Relaxed structures: amorphous SiO2/HfO2 with an oxide layer of 50% B and 50% Sn

Each slab has the added oxide between SiO2 below and HfO2 above. Learned potentials melted, quenched and relaxed it. DFT then relaxed only its middle, for up to 12 steps.

A slab (B4Hf24O110Si24Sn4), relaxed in r2SCAN:
166
Lattice="10.5 0 0 0 10.5 0 0 0 29" pbc="T T F"
O 7.79 6.24 5.262
O 4.939 6.402 5.314
O 10.41 6.859 5.252
O 6.233 4.165 5.487
O 9.533 4.225 5.592
O 2.525 7.428 5.637
O 0.733 9.463 5.623
O 2.498 0.951 5.802
Si 6.339 5.727 5.817
Si 9.263 5.832 5.845
O 10.414 1.648 5.908
O 7.831 2.153 5.884
O 5.089 1.95 6.046
Si 0.988 7.881 5.972
Si 1.001 0.464 6.25
Si 9.294 2.764 6.318
Si 6.422 2.822 6.354
Si 3.802 6.824 6.429
Si 3.625 1.691 6.713
O 2.949 3.075 7.2
O 6.349 5.993 7.424
O 4.55 7.909 7.394
O 3.467 5.588 7.462
O 9.305 6.053 7.469
O 0.857 7.606 7.575
O 1.061 4.887 7.811
O 0.977 0.293 7.856
O 3.947 0.714 7.947
O 9.174 3.035 7.941
O 6.599 3.22 7.941
O 7.126 8.416 7.899
Si 2.572 4.368 8.074
Si 5.906 7.375 8.129
Si 0.24 6.236 8.204
O 9.079 9.995 8.587
O 6.504 0.295 8.692
Si 7.905 3.385 8.919
Si 7.565 9.588 8.918
Si 4.956 0.464 9.141
Si 0.052 10.454 9.133
O 3.038 4.29 9.677
O 8.006 4.819 9.69
O 5.656 7.124 9.697
O 0.185 6.307 9.769
O 0.8 9.256 9.909
O 4.426 9.668 9.952
O 4.833 1.744 10.105
O 7.719 2.312 10.127
O 10.412 1.165 10.236
O 7.392 8.985 10.435
Si 6.413 7.779 10.974
Si 2.999 4.323 11.339
Si 8.034 5.207 11.281
Si 0.386 6.04 11.339
Si 1.051 8.962 11.478
Si 4.107 9.386 11.525
O 1.542 4.958 11.642
O 7.288 6.592 11.612
Si 4.571 1.741 11.695
Si 7.497 2.385 11.739
O 2.638 8.795 11.743
O 9.547 5.307 11.824
Si 10.234 1.099 11.87
O 3.369 2.813 11.882
O 0.468 7.543 11.88
O 5.295 8.377 11.995
O 7.473 3.957 12.119
O 4.091 0.317 12.278
O 8.688 1.43 12.305
O 6.051 1.939 12.333
O 0.241 10.108 12.298
O 3.941 5.176 12.458
O 0.653 2.167 12.654
O 0.366 6.307 13.919
B 9.782 5.498 14.147
O 5.956 5.717 14.215
O 8.43 5.878 14.233
Sn 4.233 4.706 14.34
O 10.06 4.179 14.517
Sn 0.82 2.478 14.57
B 7.171 5.747 14.84
O 1.897 8.847 14.751
O 7.438 3.207 14.866
O 2.634 3.17 14.986
O 5.07 2.95 15.107
B 6.406 2.404 15.222
B 2.081 10.124 15.249
O 0.999 0.519 15.312
Sn 1.463 7.083 15.35
O 3.34 0.062 15.514
O 3.194 5.947 15.645
O 6.526 1.179 15.757
O 10.148 2.399 16.178
Hf 8.734 3.909 16.157
O 7.268 5.633 16.229
Sn 3.608 1.815 16.338
O 0.048 6.499 16.527
Hf 0.177 0.844 17.493
O 8.037 2.67 17.506
O 2.016 1.913 17.605
O 1.251 9.684 17.578
O 5.664 9.779 17.664
Hf 6.831 0.884 17.767
O 4.984 1.929 17.76
O 5.177 4.535 17.783
O 8.781 10.425 17.825
O 1.758 4.569 17.911
O 8.915 4.966 18.033
Hf 3.505 5.677 18.016
Hf 6.776 5.904 18.184
Hf 0.271 5.973 18.439
O 2.14 7.108 18.441
O 5.003 7.006 18.451
O 7.452 7.632 18.859
O 10.375 2.199 19.069
Hf 5.376 8.829 19.281
Hf 1.642 8.884 19.319
Hf 1.753 3.126 19.387
Hf 5.101 3.158 19.441
Hf 8.65 3.332 19.394
O 10.3 7.641 19.378
Hf 8.793 9.063 19.392
O 6.9 2.128 19.557
O 6.979 4.746 19.82
O 3.525 4.789 19.82
O 3.519 9.545 19.764
O 3.432 2.226 19.864
O 0.032 4.603 19.941
O 7.01 9.997 19.902
O 0.044 10.119 19.897
O 1.745 3.548 21.523
O 5.243 3.547 21.523
O 8.743 3.548 21.525
O 1.741 8.798 21.525
O 5.244 8.798 21.527
O 8.743 8.798 21.527
O 1.745 0.823 21.719
O 5.246 0.822 21.719
O 8.743 0.822 21.724
O 1.747 6.073 21.717
O 5.243 6.073 21.72
O 8.744 6.071 21.723
Hf 3.494 4.959 22.008
Hf 6.993 4.96 22.008
Hf 10.495 4.959 22.008
Hf 3.494 10.21 22.008
Hf 6.994 10.209 22.013
Hf 10.494 10.209 22.011
Hf 1.745 2.295 23.107
Hf 5.245 2.294 23.107
Hf 8.744 2.294 23.108
Hf 1.746 7.543 23.107
Hf 5.244 7.544 23.109
Hf 8.745 7.544 23.109
O 3.495 1.147 23.533
O 6.993 1.146 23.538
O 10.495 1.146 23.534
O 3.494 3.587 23.48
O 6.99 3.586 23.479
O 10.495 3.585 23.478
O 3.495 6.396 23.536
O 6.993 6.397 23.533
O 10.497 6.394 23.532
O 3.49 8.837 23.479
O 6.994 8.836 23.484
O 10.494 8.834 23.481

A slab (B4Hf24O110Si24Sn4), relaxed in r2SCAN:
166
Lattice="10.5 0 0 0 10.5 0 0 0 29" pbc="T T F"
O 8.519 3.264 5.341
O 7.074 5.351 5.27
O 4.987 6.878 5.43
O 9.658 9.838 5.461
O 0.181 1.954 5.609
O 0.359 4.674 5.621
O 10.15 7.222 5.632
O 5.812 2.971 5.708
O 3.707 4.437 5.744
O 2.232 6.563 5.699
O 7.643 7.976 5.71
Si 7.146 3.866 5.938
Si 6.57 6.749 5.92
Si 9.993 3.36 6.032
Si 3.713 6.039 6.092
Si 9.18 8.419 6.137
Si 0.732 6.16 6.201
Si 0.029 0.477 6.261
O 3.584 1.677 6.353
Si 4.358 3.107 6.441
O 1.559 10.446 6.469
Si 2.772 0.63 7.311
O 6.54 6.491 7.508
O 9.819 3.483 7.643
O 7.267 3.893 7.563
O 9.779 0.637 7.705
O 3.912 6.239 7.696
O 0.684 6.24 7.831
O 9.44 8.628 7.756
O 3.672 9.899 7.913
O 4.418 3.445 8.012
O 2.139 1.494 8.539
Si 8.556 4.02 8.518
Si 5.299 6.483 8.52
O 8.817 5.601 8.841
Si 9.726 9.904 8.781
O 5.218 7.965 9.115
Si 10.268 6.275 9.21
Si 4.167 9.175 9.273
Si 4.386 3.937 9.534
O 0.68 10.027 9.55
O 5.341 5.274 9.62
O 8.575 0.082 9.698
O 8.306 2.965 9.736
Si 1.334 1.018 9.884
O 2.879 4.254 10.037
O 2.878 8.635 10.085
O 0.587 5.331 10.209
O 10.013 7.584 10.198
O 0.031 1.861 10.346
O 4.965 10.156 10.272
Si 8.914 1.584 10.356
O 4.781 2.687 10.489
O 2.478 1.195 11.038
Si 1.946 5.125 11.018
O 2.852 6.425 11.412
Si 3.816 1.974 11.596
Si 2.718 8.026 11.575
O 8.301 1.288 11.81
Si 10.154 7.899 11.853
Si 5.17 9.981 11.876
O 1.235 8.324 12.139
O 9.271 9.224 12.108
O 6.698 9.632 12.207
O 4.701 0.913 12.417
O 1.402 4.437 12.374
O 4.037 8.779 12.412
Si 8.157 10.325 12.553
O 3.468 3.058 12.729
O 9.711 6.633 12.773
Si 2.212 3.661 13.527
O 8.361 0.237 14.067
O 3.23 6.977 14.222
O 1.294 2.583 14.258
O 5.361 10.18 14.517
Sn 9.165 5.955 14.597
O 2.713 4.693 14.661
Sn 4.365 8.53 14.779
B 3.37 5.843 14.901
O 7.707 4.766 15.183
O 8.418 7.641 15.15
O 5.784 7.299 15.373
B 1.063 2.223 15.564
O 3.821 2.403 15.574
Sn 5.299 1.19 15.747
O 0.088 5.218 15.685
O 0.241 1.19 15.761
B 8.65 8.787 15.771
Hf 8.787 0.934 15.858
O 7.058 2.076 15.881
O 4.218 5.645 16.026
O 9.898 9.348 15.979
B 5.454 6.352 16.247
O 3.288 9.178 16.225
O 7.6 9.573 16.265
O 1.502 2.954 16.666
Sn 3.449 3.764 17.03
Hf 7.336 3.999 17.011
O 9.133 2.888 17.135
O 6.113 5.955 17.366
O 5.395 3.397 17.545
Hf 0.11 4.403 17.529
O 5.289 0.55 17.664
O 2.095 5.154 17.749
O 1.937 0.305 17.828
O 8.793 5.325 17.775
Hf 0.219 9.64 17.828
O 8.896 0.418 17.882
O 5.455 8.518 17.961
O 1.53 8.21 18.244
Hf 3.584 9.449 18.17
Hf 7.237 9.443 18.323
O 9.159 8.375 18.369
O 3.436 2.76 18.851
O 7.262 2.838 19.02
Hf 5.406 1.93 19.176
Hf 8.984 1.86 19.249
O 0.254 2.913 19.184
Hf 1.861 1.61 19.305
Hf 2.134 6.559 19.265
Hf 8.729 6.64 19.308
Hf 5.469 6.838 19.271
O 3.661 7.936 19.494
O 0.178 5.779 19.576
O 0.148 0.279 19.716
O 7.065 0.389 19.728
O 3.836 5.501 19.743
O 7.144 7.985 19.687
O 3.698 0.37 19.756
O 7.086 5.519 19.8
O 1.922 1.495 21.38
O 5.427 1.491 21.379
O 8.925 1.494 21.383
O 1.921 6.745 21.381
O 5.426 6.742 21.376
O 8.927 6.743 21.377
O 1.925 4.216 21.576
O 5.425 4.214 21.569
O 8.926 4.215 21.578
O 1.924 9.467 21.578
O 5.426 9.463 21.572
O 8.924 9.466 21.573
Hf 0.173 0.081 21.865
Hf 3.676 0.079 21.862
Hf 7.175 0.081 21.863
Hf 0.176 5.331 21.865
Hf 3.675 5.33 21.86
Hf 7.176 5.329 21.859
Hf 1.925 2.743 22.965
Hf 5.425 2.744 22.962
Hf 8.924 2.743 22.969
Hf 1.924 7.994 22.966
Hf 5.425 7.992 22.962
Hf 8.924 7.992 22.962
O 0.175 1.449 23.34
O 3.674 1.447 23.334
O 7.175 1.448 23.339
O 0.173 6.698 23.339
O 3.677 6.696 23.335
O 7.176 6.698 23.332
O 0.175 3.891 23.392
O 3.676 3.889 23.387
O 7.171 3.891 23.389
O 0.172 9.141 23.39
O 3.676 9.138 23.389
O 7.174 9.14 23.39

A slab (B4Hf24O110Si24Sn4), relaxed in r2SCAN:
166
Lattice="10.5 0 0 0 10.5 0 0 0 29" pbc="T T F"
O 1.726 0.815 5.286
O 8.563 4.352 5.34
O 8.873 7.211 5.419
O 9.904 9.843 5.407
O 4.494 1.259 5.485
O 7.326 1.817 5.61
O 9.898 2.016 5.644
O 2.766 3.223 5.667
Si 0.227 0.651 5.948
O 5.592 3.574 5.891
O 6.58 5.995 5.948
Si 2.967 1.622 5.978
Si 8.563 2.838 6.025
Si 8.208 5.837 5.995
Si 5.797 2.002 6.153
O 1.761 5.754 6.172
Si 9.53 8.482 6.235
Si 2.728 4.519 6.621
Si 5.654 4.928 6.756
O 0.451 7.987 6.789
O 4.114 5.325 6.882
Si 1.43 6.865 7.323
O 8.553 8.902 7.448
O 0.432 0.506 7.564
O 2.876 1.287 7.572
O 8.455 3.114 7.639
O 8.64 5.703 7.566
O 5.712 1.647 7.724
O 2.188 3.916 8.036
O 2.737 7.598 7.953
O 6.353 4.644 8.203
Si 7.969 4.474 8.413
Si 1.719 0.686 8.547
O 0.811 6.047 8.575
Si 8.082 9.222 8.945
O 6.681 10.021 8.866
O 2.51 9.847 9.092
Si 6.035 0.987 9.153
O 4.854 8.174 9.161
Si 3.239 8.41 9.232
Si 1.517 4.753 9.253
O 7.532 7.974 9.808
O 9.218 10.082 9.795
O 0.979 1.211 9.853
O 7.014 1.997 9.937
O 8.074 4.323 10.029
O 0.406 3.961 10.092
O 4.82 0.754 10.201
O 2.677 5.228 10.247
Si 5.963 7.984 10.342
Si 10.197 0.551 10.679
O 2.814 7.796 10.675
Si 7.008 3.327 10.837
O 5.54 4.044 11.003
O 6.001 6.551 11.048
O 9.557 1.967 11.203
Si 2.681 6.36 11.412
Si 0.111 3.188 11.486
O 5.509 9.05 11.467
Si 4.871 0.042 11.681
Si 5.377 5.384 11.936
O 0.339 10.293 11.961
O 1.461 2.605 12.173
O 3.398 0.124 12.288
O 1.391 6.392 12.34
O 7.401 3.025 12.373
O 3.903 5.875 12.352
O 9.926 4.309 12.501
Sn 9.947 6.568 12.493
O 6.014 0.662 12.669
Sn 1.728 0.824 12.983
O 6.204 5.109 13.308
Si 6.728 3.615 13.736
B 6.372 10.45 13.783
O 7.68 10.39 14.213
O 5.529 2.772 14.396
O 5.402 9.728 14.432
O 10.142 6.121 14.493
Sn 9.742 4.098 14.559
O 0.681 2.757 14.729
O 1.686 0.111 14.772
O 7.899 3.639 14.827
O 3.012 2.66 14.876
B 1.87 3.374 15.099
B 8.058 9.389 15.111
O 9.377 9.139 15.325
B 5.733 8.843 15.437
Si 4.478 2.779 15.633
O 1.892 4.638 15.6
O 7.073 8.596 15.672
O 4.729 8.262 16.144
Sn 0.62 9.678 16.064
O 1.619 8.007 16.224
Hf 0.817 6.153 16.317
O 4.596 4.112 16.545
O 9.852 4.634 16.457
O 4.623 1.474 16.577
Hf 3.612 8.127 17.724
O 10.477 10.312 17.803
O 2.421 6.221 17.851
O 2.462 9.941 17.863
O 7.658 5.92 17.999
O 7.705 10.385 17.981
O 10.46 2.786 18.109
O 10.386 6.37 18.084
O 7.898 2.887 18.16
Hf 3.848 0.94 18.311
O 2.866 2.852 18.293
Hf 3.835 4.738 18.269
Hf 9.147 4.626 18.365
Hf 9.118 1.222 18.494
O 4.803 6.697 18.602
O 4.845 9.518 18.64
O 5.409 1.344 19.491
O 5.379 4.401 19.475
Hf 6.58 6.292 19.518
Hf 6.613 9.965 19.51
Hf 1.296 2.886 19.63
Hf 1.203 6.363 19.643
Hf 1.199 9.957 19.585
Hf 6.643 2.899 19.709
O 0.096 4.612 19.879
O 0.283 8.192 19.89
O 0.056 1.111 19.976
O 2.587 8.116 19.97
O 7.359 8.131 20.021
O 2.607 1.024 20.07
O 2.614 4.715 20.067
O 7.892 1.146 20.174
O 7.873 4.625 20.172
O 1.423 2.88 21.759
O 6.673 2.88 21.765
O 1.421 6.382 21.76
O 6.67 6.383 21.765
O 1.42 9.88 21.76
O 6.669 9.881 21.766
O 3.951 2.881 21.959
O 9.2 2.882 21.962
O 3.949 6.381 21.959
O 9.198 6.384 21.963
O 3.948 9.882 21.959
O 9.197 9.882 21.963
Hf 2.837 1.132 22.243
Hf 2.838 4.63 22.244
Hf 8.088 4.632 22.249
Hf 2.836 8.131 22.244
Hf 8.087 1.133 22.251
Hf 8.085 8.133 22.252
Hf 0.175 2.881 23.347
Hf 5.423 2.88 23.349
Hf 0.174 6.382 23.346
Hf 5.421 6.38 23.349
Hf 0.174 9.881 23.347
Hf 5.42 9.881 23.35
O 1.469 1.132 23.715
O 6.718 1.131 23.722
O 1.469 4.629 23.714
O 6.718 4.631 23.719
O 1.469 8.132 23.717
O 6.717 8.131 23.724
O 4.276 1.132 23.772
O 9.528 1.132 23.775
O 4.277 4.631 23.773
O 9.53 4.634 23.774
O 4.276 8.131 23.771
O 9.529 8.133 23.776

A slab (B4Hf24O110Si24Sn4), relaxed in r2SCAN:
166
Lattice="10.5 0 0 0 10.5 0 0 0 29" pbc="T T F"
O 9.453 1.031 5.308
O 2.692 1.472 5.321
O 0.976 9.902 5.3
O 3.265 4.152 5.543
O 9.105 8.671 5.507
O 3.424 9.337 5.493
O 4.354 6.725 5.566
O 8.498 3.562 5.69
Si 9.963 10.041 5.82
O 0.69 3.065 5.939
Si 2.359 10.477 5.915
O 5.934 4.643 5.978
O 8.193 6.123 6.034
Si 9.647 2.476 6.103
Si 2.338 2.895 6.071
Si 4.397 5.188 6.181
Si 4.208 8.184 6.313
Si 7.524 4.675 6.418
Si 8.807 7.499 6.64
O 5.645 8.907 6.592
O 9.979 10.101 7.442
O 2.252 0.192 7.547
O 10.143 7.243 7.503
O 2.799 2.696 7.627
O 9.347 2.107 7.666
O 3.961 5.355 7.75
O 3.351 7.867 7.666
O 7.769 8.031 7.747
O 7.481 0.161 7.794
Si 6.704 9.219 7.777
O 7.533 4.379 8.005
Si 9.003 0.622 8.223
Si 2.952 1.328 8.492
Si 3.072 6.487 8.502
O 1.5 6.109 8.635
O 4.458 0.77 8.756
Si 0.313 7.089 9.004
O 5.882 9.122 9.18
Si 7.14 3.888 9.48
O 6.756 2.315 9.666
O 9.255 0.469 9.774
O 2.12 1.626 9.855
O 9.8 6.228 9.93
Si 4.864 10.16 9.88
O 3.447 6.879 10.038
O 1.134 8.2 9.951
O 0.558 3.834 10.112
O 5.957 4.75 10.206
O 8.456 4.008 10.378
O 3.48 9.493 10.351
Si 9.826 4.763 10.627
Si 2.643 8.154 10.687
Si 1.268 2.569 10.859
O 5.606 0.416 11.098
Si 6.556 1.714 11.19
Si 9.39 0.717 11.356
O 0.128 1.718 11.619
Si 5.498 4.44 11.743
O 7.977 1.326 11.86
O 2.249 3.187 11.984
O 3.959 4.798 11.988
O 9.726 9.816 12.037
O 5.84 2.882 12.059
B 2.676 4.459 12.221
O 9.887 4.907 12.242
O 2.664 8.015 12.298
O 10.452 7.413 12.601
O 1.868 5.448 12.724
O 6.301 5.387 12.775
Si 0.343 5.923 13.023
Si 10.059 8.84 13.269
B 3.332 8.162 13.491
O 4.391 9.058 13.56
O 0.878 9.341 14.084
O 8.809 8.761 14.242
Si 6.518 5.701 14.327
O 8.066 6.019 14.584
O 2.985 7.391 14.598
B 5.16 9.425 14.634
O 0.281 5.859 14.655
O 6.452 9.78 14.657
O 5.605 6.886 14.947
O 6.13 4.441 15.332
O 2.3 0.991 15.514
O 2.758 4.207 15.617
Hf 2.063 5.983 15.711
O 9.451 3.57 15.775
Sn 0.947 10.152 15.827
Sn 7.962 9.28 15.925
O 4.504 9.383 15.905
Hf 9.227 5.489 16.038
O 9.547 0.348 16.161
O 4.935 1.953 16.641
Sn 3.016 2.506 16.639
B 6.247 4.799 16.636
O 9.174 7.675 16.645
Hf 4.799 7.451 16.661
Hf 9.623 2.276 17.199
O 0.563 5.807 17.175
O 7.484 4.86 17.252
O 6.655 7.919 17.326
O 1.157 8.858 17.324
O 7.071 0.04 17.412
O 5.198 5.326 17.368
O 2.986 6.85 17.351
Sn 4.97 0.15 17.472
O 1.13 2.495 17.494
O 3.197 0.879 18.246
Hf 10.247 7.711 18.32
O 3.087 3.923 18.382
O 4.371 8.861 18.402
O 8.001 2.343 18.487
O 9.765 4.023 18.563
O 10.054 0.844 18.792
Hf 1.186 4.534 18.843
O 8.909 9.056 19.013
O 8.777 6.437 19.116
Hf 8.091 0.49 19.257
Hf 1.51 1.003 19.259
Hf 7.902 4.433 19.253
Hf 4.664 4.751 19.325
Hf 2.792 7.934 19.257
Hf 7.247 7.862 19.253
O 1.088 6.507 19.609
O 6.106 3.351 19.73
O 6.386 6.047 19.774
O 1.422 9.55 19.826
O 6.527 9.758 19.848
O 3.812 6.401 19.894
O 1.152 2.84 19.952
O 2.43 1.034 21.437
O 7.681 1.033 21.439
O 2.43 4.527 21.435
O 7.679 4.529 21.44
O 2.428 8.032 21.432
O 7.677 8.031 21.438
O 5.152 1.028 21.627
O 10.402 1.036 21.633
O 5.151 4.525 21.632
O 10.4 4.531 21.631
O 5.15 8.027 21.629
O 10.4 8.032 21.633
Hf 1.019 2.784 21.921
Hf 6.269 2.778 21.92
Hf 1.014 6.281 21.916
Hf 6.265 6.277 21.92
Hf 1.016 9.783 21.919
Hf 6.267 9.779 21.919
Hf 3.684 1.027 23.02
Hf 8.932 1.033 23.024
Hf 3.681 4.525 23.021
Hf 8.932 4.53 23.024
Hf 3.679 8.027 23.018
Hf 8.929 8.03 23.023
O 2.389 2.782 23.396
O 4.831 2.774 23.445
O 7.638 2.781 23.396
O 10.081 2.784 23.45
O 2.385 6.282 23.388
O 4.825 6.275 23.444
O 7.634 6.284 23.395
O 10.077 6.28 23.445
O 2.386 9.778 23.392
O 4.828 9.777 23.442
O 7.635 9.781 23.395
O 10.077 9.783 23.444

A slab (B4Hf24O110Si24Sn4), relaxed in r2SCAN:
166
Lattice="10.5 0 0 0 10.5 0 0 0 29" pbc="T T F"
O 9.097 1.572 5.234
O 8.231 4.339 5.323
O 7.171 6.848 5.324
O 8.261 9.441 5.38
O 0.413 10.182 5.623
Si 9.341 0.075 5.885
Si 8.939 3.014 6.026
O 5.529 4.785 5.995
Si 7.1 5.345 6.005
Si 7.196 8.347 6.012
O 5.653 8.899 6.03
O 3.192 10.084 5.975
O 5.599 0.946 6.208
O 2.897 3.779 6.447
O 10.487 3.394 6.537
Si 4.717 10.113 6.595
Si 1.708 10.411 6.607
O 1.726 1.472 7.046
O 7.702 2.66 7.05
Si 1.526 3.075 7.111
Si 4.393 4.19 7.053
Si 6.295 1.896 7.347
O 9.164 0.213 7.503
O 7.702 8.119 7.542
O 7.541 5.536 7.564
O 5.116 2.912 7.749
O 1.435 9.415 7.863
O 4.487 10.1 8.204
O 4.138 5.215 8.286
O 6.744 0.899 8.538
Si 7.386 6.855 8.508
O 1.603 3.578 8.644
Si 8.28 0.438 8.823
O 5.848 6.997 9.007
O 9.124 1.648 9.512
Si 1.459 9.56 9.502
Si 4.994 5.72 9.555
O 8.315 6.685 9.846
O 8.172 9.688 9.844
Si 4.323 9.946 9.79
O 0.986 0.576 9.902
O 2.966 9.08 9.896
O 6.001 4.523 10.034
Si 1.708 3.833 10.202
O 5.617 9.258 10.399
Si 10.349 1.544 10.569
O 1.573 5.392 10.643
O 0.655 8.662 10.606
O 3.197 3.374 10.683
O 4.012 0.709 10.777
O 4.079 6.218 10.783
O 0.543 2.963 10.899
Si 7.067 9.473 11.031
O 7.602 2.845 11.54
Si 6.581 4.095 11.497
Si 8.14 6.736 11.486
Si 2.715 5.995 11.647
O 7.346 8.112 11.832
O 7.126 0.258 12
O 9.618 1.107 11.952
O 7.328 5.436 12.025
Si 1.338 8.696 12.116
Si 3.705 3.446 12.233
Si 3.479 0.519 12.319
O 2.281 7.384 12.313
Si 8.091 1.522 12.374
O 5.301 3.645 12.394
O 9.488 6.87 12.368
O 2.149 10.092 12.366
O 3.005 4.827 12.782
O 3.26 2.03 12.902
O 4.621 10.2 13.134
O 0.213 8.669 13.271
B 9.662 7.802 13.399
O 7.959 1.743 13.941
O 8.878 7.865 14.482
Sn 5.48 10.048 14.825
O 6.024 8.004 14.892
B 5.454 6.745 15.182
O 6.348 5.739 15.261
O 4.127 6.659 15.498
O 4.389 1.336 15.614
O 2.126 0.446 15.711
O 7.264 10.172 15.655
O 10.26 0.69 15.777
Hf 8.456 1.626 15.858
O 8.985 3.519 15.988
Sn 7.768 8.143 16.06
O 4.148 9.603 16.244
B 3.413 0.385 16.27
B 0.965 0.675 16.351
O 6.625 2.68 16.441
Hf 7.444 4.584 16.478
O 8.659 6.291 16.719
Hf 4.84 2.368 17.291
Sn 3.58 6.145 17.298
O 4.959 4.561 17.426
O 1.692 5.617 17.488
O 3.466 0.753 17.704
O 8.926 8.513 17.698
O 0.963 0.806 17.801
O 6.38 8.26 17.777
O 8.596 0.923 17.882
Hf 10.213 6.613 18.014
O 0.82 8.357 18.114
O 5.878 0.945 18.221
O 3.624 7.902 18.283
Hf 4.83 9.635 18.358
O 7.295 4.611 18.521
Sn 9.995 10.048 18.463
O 10.306 4.647 18.736
O 3.252 2.971 18.822
Hf 2.269 1.2 19.445
Hf 1.807 4.52 19.409
O 3.589 5.568 19.373
Hf 5.41 4.703 19.483
Hf 7.496 8.112 19.532
Hf 7.436 1.112 19.572
O 8.928 6.658 19.614
Hf 2.147 8.264 19.625
O 3.397 9.942 19.802
Hf 8.721 4.479 19.91
O 8.609 9.849 19.919
O 8.696 2.589 20.013
O 1.109 6.468 20.047
O 6.104 9.697 20.037
O 0.89 9.992 20.042
O 1.06 2.752 20.115
O 5.94 2.865 20.083
O 6.161 6.453 20.108
O 2.131 1.114 21.705
O 7.383 1.122 21.711
O 2.133 4.618 21.706
O 7.383 4.612 21.711
O 2.132 8.116 21.71
O 7.382 8.116 21.71
O 4.855 1.118 21.9
O 10.104 1.116 21.9
O 4.855 4.615 21.904
O 10.105 4.618 21.902
O 4.856 8.116 21.905
O 10.104 8.117 21.904
Hf 0.719 2.867 22.186
Hf 5.973 2.867 22.197
Hf 0.721 6.368 22.192
Hf 5.97 6.365 22.194
Hf 0.72 9.867 22.19
Hf 5.97 9.868 22.192
Hf 3.383 1.115 23.29
Hf 8.636 1.116 23.295
Hf 3.383 4.614 23.293
Hf 8.636 4.615 23.295
Hf 3.384 8.115 23.294
Hf 8.634 8.116 23.294
O 2.089 2.867 23.66
O 4.531 2.864 23.719
O 7.34 2.869 23.674
O 9.783 2.865 23.715
O 2.089 6.367 23.667
O 4.531 6.365 23.718
O 7.34 6.368 23.667
O 9.782 6.366 23.718
O 2.089 9.87 23.665
O 4.53 9.866 23.716
O 7.34 9.87 23.665
O 9.782 9.867 23.718
